Relaxed structures from a DFT study of an O vacancy in a stack of amorphous ZrO2 between Pt(111) electrodes

They can include metastable forms and reference structures, such as a clean host or a free molecule. Learned potentials proposed many of the starting structures, and made any amorphous part.

A periodic cell (O89Pt75Zr45), relaxed in r2SCAN:
209
Lattice="10.0476 0 0 0.3865 10.0402 0 0.5247 0.1948 28.5587" pbc="T T T"
Pt 5.461 2.566 0.01
Pt 3.507 4.578 0.023
Pt 6.211 5.262 0.003
Pt 9.749 8.588 0.008
Pt 8.19 3.217 0.077
Pt 0.803 3.855 0.058
Pt 6.941 7.928 0.149
Pt 8.951 5.843 0.187
Pt 1.669 0.733 2.23
Pt 1.258 8.121 2.198
Pt 3.939 8.806 2.241
Pt 8.986 0.068 2.29
Pt 4.309 1.432 2.253
Pt 7.042 2.116 2.326
Pt 2.405 3.43 2.321
Pt 5.113 4.136 2.288
Pt 3.148 6.13 2.253
Pt 5.836 6.806 2.339
Pt 6.649 9.534 2.298
Pt 9.75 2.736 2.363
Pt 7.788 4.784 2.419
Pt 0.502 5.446 2.402
Pt 8.584 7.465 2.391
Pt 3.18 0.291 4.545
Pt 5.905 0.981 4.539
Pt 3.962 2.999 4.539
Pt 4.741 5.686 4.548
Pt 2.786 7.669 4.495
Pt 5.537 8.355 4.542
Pt 8.604 1.633 4.587
Pt 1.261 2.306 4.563
Pt 6.663 3.652 4.607
Pt 9.377 4.344 4.626
Pt 2.042 5.011 4.627
Pt 8.254 9.029 4.616
Pt 0.883 9.656 4.568
Pt 7.469 6.35 4.656
Pt 10.152 7.025 4.683
Pt 10.162 1.179 6.843
Pt 2.795 1.834 6.794
Pt 5.508 2.528 6.799
Pt 0.904 3.859 6.84
Pt 6.294 5.201 6.841
Pt 4.359 7.255 6.759
Pt 7.073 7.912 6.842
Pt 5.142 9.919 6.759
Pt 7.481 0.552 6.893
Pt 8.226 3.2 6.853
Pt 3.598 4.554 6.851
Pt 1.667 6.572 6.909
Pt 2.371 9.216 6.862
Pt 9.022 5.861 6.982
Pt 9.72 8.551 7.025
Pt 4.358 1.42 9.103
Pt 9.749 2.746 9.111
Pt 3.266 6.158 9.115
Pt 5.902 6.772 9.071
Pt 3.969 8.848 9.054
Pt 6.633 9.456 9.121
Pt 7.013 2.078 9.23
Pt 2.467 3.359 9.161
Pt 5.142 4.056 9.161
Pt 7.791 4.677 9.199
Pt 0.517 5.363 9.18
Pt 1.215 8.131 9.245
Pt 8.962 0.13 9.261
Pt 1.664 0.782 9.265
Pt 8.508 7.37 9.31
O 0.978 5.108 11.163
O 3.597 6.565 11.228
O 9.26 0.387 11.332
O 0.941 7.943 11.274
O 8.129 6.942 11.391
Zr 2.923 4.583 11.678
Zr 5.775 6.444 11.725
O 3.861 10.102 11.833
Zr 1.221 1.492 11.947
Zr 9.151 4.96 11.962
Zr 2.829 8.36 12.044
O 9.794 2.834 12.207
Zr 9.217 8.572 12.244
Zr 7.852 1.711 12.277
O 7.513 3.787 12.341
O 4.93 4.677 12.276
O 7.343 9.704 12.272
O 2.706 2.746 12.567
O 5.061 7.982 12.918
O 1.497 9.82 12.936
Zr 5.065 0.174 13.078
O 5.879 2 13.101
O 6.68 6.038 13.477
O 9.736 5.978 13.48
O 2.372 5.08 13.589
Zr 6.129 4.008 13.915
O 2.418 7.739 13.896
O 8.346 1.205 14.114
O 9.461 8.536 14.197
O 1.172 1.741 14.484
O 3.564 0.21 14.632
Zr 2.457 3.304 14.654
Zr 1.165 6.325 14.853
Zr 5.732 7.337 14.876
O 4.481 3.354 15.024
O 6.352 9.458 14.977
Zr 1.959 9.671 14.987
O 7.856 3.858 15.181
O 0.648 4.083 15.347
Zr 9.371 2.382 15.478
O 5.663 5.431 15.713
Zr 8.389 9.342 15.733
O 7.49 7.322 15.79
O 9.951 0.323 16.052
O 1.468 7.983 16.14
O 2.542 5.558 16.285
O 4.489 7.898 16.406
Zr 4.96 10.027 16.547
Zr 7.657 5.419 16.608
O 9.637 5.856 16.848
O 7.766 1.156 16.9
O 2.654 3.074 16.86
Zr 4.597 4.089 17.032
O 2.646 0.148 17.155
O 4.898 1.785 17.392
O 9.859 2.663 17.454
Zr 1.045 4.41 17.508
O 8.993 8.677 17.529
O 6.547 3.892 17.603
Zr 2.758 7.398 17.614
O 6.162 9.282 18.05
Zr 9.656 0.45 18.133
O 4.333 5.819 18.274
O 1.471 6.209 18.524
O 7.547 6.404 18.475
Zr 2.829 1.828 18.615
Zr 6.712 1.945 18.61
Zr 9.688 7.187 18.778
O 1.085 8.706 18.82
Zr 5.657 7.635 19.056
O 4.38 3.224 19.234
O 1.825 3.585 19.215
O 1.118 1.03 19.346
O 3.703 8.107 19.34
O 8.227 0.608 19.53
O 9.657 5.155 19.713
O 7.541 3.208 19.949
Zr 4.167 4.936 20.24
Zr 7.69 5.067 20.241
O 3.4 0.717 20.304
O 5.931 1.187 20.349
O 5.88 5.929 20.322
O 8.669 7.925 20.544
Zr 2.159 9.359 20.53
O 6.04 8.484 20.927
Zr 0.944 4.096 21.043
O 2.453 5.455 21.032
Zr 7.604 9.769 21.105
O 1.083 7.65 21.313
Zr 4.44 1.759 21.684
O 2.29 2.715 21.768
O 4.933 3.742 21.882
O 0.727 0.267 21.958
O 8.177 5.561 22.144
O 4.42 6.481 22.223
O 3.346 8.737 22.267
O 9.795 3.028 22.364
Zr 9.424 7.291 22.447
O 5.858 0.408 22.703
O 10.626 5.467 22.681
Zr 2.398 6.741 22.678
Zr 5.184 8.393 22.839
O 8.269 8.967 23.019
Zr 1.215 1.646 23.171
Zr 5.139 5.043 23.496
O 3.455 1.462 23.565
Zr 9.032 4.337 23.753
O 3.014 5.03 23.838
O 1.045 7.832 23.912
O 6.922 4.057 23.989
O 6.092 6.84 24.002
O 9.103 1.174 24.263
O 9.058 6.246 24.51
Zr 7.202 0.175 24.681
O 0.975 3.288 24.874
O 3.707 7.638 24.887
O 5.484 9.362 24.852
O 1.668 0.446 25.171
O 5.833 1.792 25.285
Zr 3.875 0.972 25.41
O 4.801 4.669 25.534
Zr 1.926 8.387 25.562
Zr 2.583 4.463 25.69
O 8.636 3.574 25.781
O 7.517 8.415 25.798
Zr 5.595 7.475 25.855
Zr 9.81 1.856 26.005
Zr 6.572 3.617 25.988
O 1.8 6.258 26.347
Zr 8.835 6.964 26.289
O 3.237 2.595 26.414
O 8.055 0.882 26.495
O 6.978 5.834 26.49
O 10.143 8.528 26.509
Pt 2.928 9.441 28.246
Pt 2.098 6.69 28.419
Pt 4.771 7.449 28.431
Pt 7.856 0.745 28.523
Pt 3.281 2.097 28.453
Pt 5.543 10.095 28.459
Pt 0.609 1.399 28.554

A periodic cell (O89Pt75Zr45), relaxed in r2SCAN:
209
Lattice="10.0476 0 0 0.3865 10.0402 0 0.5247 0.1948 28.5587" pbc="T T T"
Pt 5.442 2.55 0.003
Pt 3.49 4.563 0.012
Pt 9.727 8.574 0.012
Pt 8.17 3.203 0.072
Pt 0.783 3.839 0.056
Pt 6.921 7.915 0.138
Pt 8.932 5.828 0.186
Pt 1.652 0.717 2.226
Pt 4.295 1.412 2.245
Pt 3.131 6.11 2.246
Pt 1.24 8.1 2.203
Pt 3.926 8.787 2.235
Pt 8.97 0.049 2.292
Pt 7.026 2.097 2.32
Pt 2.39 3.413 2.315
Pt 5.096 4.117 2.277
Pt 5.823 6.786 2.328
Pt 6.637 9.516 2.288
Pt 9.732 2.719 2.361
Pt 7.773 4.764 2.416
Pt 0.484 5.427 2.403
Pt 8.567 7.446 2.391
Pt 3.17 0.27 4.531
Pt 5.895 0.957 4.531
Pt 3.952 2.978 4.534
Pt 4.732 5.663 4.537
Pt 2.777 7.643 4.488
Pt 5.528 8.332 4.529
Pt 8.591 1.61 4.585
Pt 1.25 2.286 4.557
Pt 6.647 3.627 4.601
Pt 9.365 4.32 4.626
Pt 2.032 4.99 4.625
Pt 8.245 9.005 4.618
Pt 0.871 9.632 4.566
Pt 7.458 6.324 4.65
Pt 10.142 7.002 4.689
Pt 4.356 7.223 6.748
Pt 5.139 9.892 6.745
Pt 10.151 1.149 6.833
Pt 2.792 1.812 6.782
Pt 5.506 2.498 6.795
Pt 8.219 3.172 6.849
Pt 0.901 3.831 6.839
Pt 3.594 4.528 6.849
Pt 6.291 5.169 6.837
Pt 7.067 7.883 6.832
Pt 2.37 9.184 6.838
Pt 7.479 0.523 6.898
Pt 1.661 6.545 6.916
Pt 9.016 5.831 6.978
Pt 9.714 8.521 7.042
Pt 3.974 8.811 9.029
Pt 4.37 1.388 9.093
Pt 9.755 2.704 9.105
Pt 3.272 6.122 9.115
Pt 5.906 6.737 9.063
Pt 6.636 9.422 9.11
Pt 1.669 0.735 9.202
Pt 7.022 2.045 9.234
Pt 2.469 3.324 9.172
Pt 5.146 4.022 9.156
Pt 7.8 4.644 9.199
Pt 0.52 5.332 9.177
Pt 8.958 0.09 9.291
Pt 8.515 7.349 9.307
Pt 1.216 8.1 9.258
O 0.97 5.078 11.158
O 3.617 6.571 11.225
O 0.985 7.964 11.3
O 9.287 0.336 11.372
O 8.1 6.906 11.367
Zr 2.928 4.597 11.685
Zr 5.783 6.433 11.733
O 4.053 10.049 11.741
Zr 1.223 1.546 11.789
Zr 9.145 4.949 11.954
Zr 2.897 8.395 12.038
O 9.797 2.825 12.243
Zr 7.899 1.669 12.326
O 7.529 3.759 12.338
O 4.941 4.664 12.272
Zr 9.241 8.47 12.27
O 7.406 9.643 12.352
O 2.677 2.752 12.567
O 1.697 9.957 12.883
O 5.077 7.949 12.96
Zr 5.118 0.15 13.106
O 5.923 1.978 13.12
O 9.732 6.124 13.385
O 6.702 6.022 13.476
O 2.351 5.119 13.565
Zr 6.152 3.999 13.911
O 2.412 7.782 13.872
O 8.37 1.198 14.173
O 9.641 8.613 14.213
O 3.607 0.153 14.639
O 1.21 1.773 14.618
Zr 2.45 3.35 14.659
Zr 1.155 6.393 14.83
Zr 5.782 7.337 14.902
O 4.484 3.386 15.001
O 6.4 9.455 15.021
Zr 1.962 9.716 14.957
O 7.876 3.869 15.175
O 0.634 4.14 15.329
Zr 9.402 2.403 15.517
O 5.702 5.438 15.731
O 7.578 7.316 15.726
Zr 8.451 9.37 15.725
O 9.979 0.343 16.1
O 1.519 8.024 16.136
O 2.527 5.609 16.247
O 4.613 7.884 16.523
Zr 7.695 5.421 16.608
Zr 4.996 10.04 16.571
O 7.798 1.175 16.929
O 2.677 3.119 16.863
O 9.661 5.899 16.852
Zr 4.644 4.077 17.026
O 2.691 0.17 17.175
O 4.935 1.825 17.35
O 9.88 2.718 17.476
Zr 1.075 4.452 17.504
O 8.994 8.696 17.533
O 6.59 3.905 17.625
Zr 2.778 7.399 17.599
O 6.176 9.371 18.133
Zr 9.661 0.472 18.159
O 4.302 5.773 18.256
O 1.486 6.238 18.533
O 7.547 6.434 18.455
Zr 2.842 1.845 18.613
Zr 6.717 1.945 18.631
Zr 9.695 7.208 18.78
O 1.084 8.733 18.83
Zr 5.658 7.653 19.021
O 1.87 3.624 19.215
O 4.42 3.192 19.251
O 3.707 8.091 19.342
O 1.132 1.063 19.356
O 8.236 0.618 19.557
O 9.656 5.165 19.697
O 7.551 3.212 19.969
Zr 4.153 4.928 20.221
Zr 7.679 5.077 20.22
O 3.413 0.714 20.297
O 5.863 5.936 20.285
O 5.945 1.199 20.38
O 8.67 7.924 20.543
Zr 2.171 9.368 20.529
O 6.041 8.479 20.922
Zr 0.938 4.098 21.029
O 2.45 5.453 21.037
Zr 7.601 9.764 21.109
O 1.085 7.652 21.31
Zr 4.441 1.765 21.682
O 2.287 2.714 21.757
O 4.928 3.747 21.879
O 0.734 0.265 21.956
O 8.166 5.561 22.128
O 4.42 6.48 22.217
O 3.348 8.738 22.274
O 9.796 3.025 22.359
Zr 9.423 7.286 22.438
O 5.857 0.396 22.715
O 10.617 5.464 22.668
Zr 2.397 6.742 22.67
Zr 5.19 8.387 22.826
O 8.268 8.957 23.021
Zr 1.217 1.652 23.163
Zr 5.128 5.039 23.491
O 3.453 1.475 23.563
Zr 9.019 4.334 23.734
O 3.005 5.032 23.837
O 1.042 7.825 23.911
O 6.914 4.054 23.981
O 6.085 6.835 24.002
O 9.1 1.164 24.26
O 9.049 6.241 24.498
Zr 7.582 10.204 24.674
O 0.978 3.278 24.87
O 3.698 7.623 24.914
O 5.476 9.354 24.856
O 1.672 0.435 25.173
O 5.83 1.788 25.279
Zr 3.873 0.97 25.402
O 4.794 4.657 25.53
Zr 1.918 8.382 25.561
Zr 2.576 4.458 25.686
O 8.634 3.569 25.766
O 7.517 8.405 25.795
Zr 5.591 7.468 25.854
Zr 9.806 1.851 25.995
Zr 6.57 3.61 25.978
O 1.765 6.244 26.346
Zr 8.837 6.953 26.28
O 3.225 2.586 26.415
O 8.048 0.879 26.491
O 6.976 5.825 26.486
O 10.136 8.521 26.515
Pt 2.904 9.423 28.268
Pt 3.261 2.082 28.447
Pt 2.078 6.67 28.416
Pt 4.752 7.432 28.431
Pt 5.522 10.08 28.446
Pt 7.836 0.732 28.514
Pt 0.587 1.385 28.555
Pt 6.72 5.441 28.552
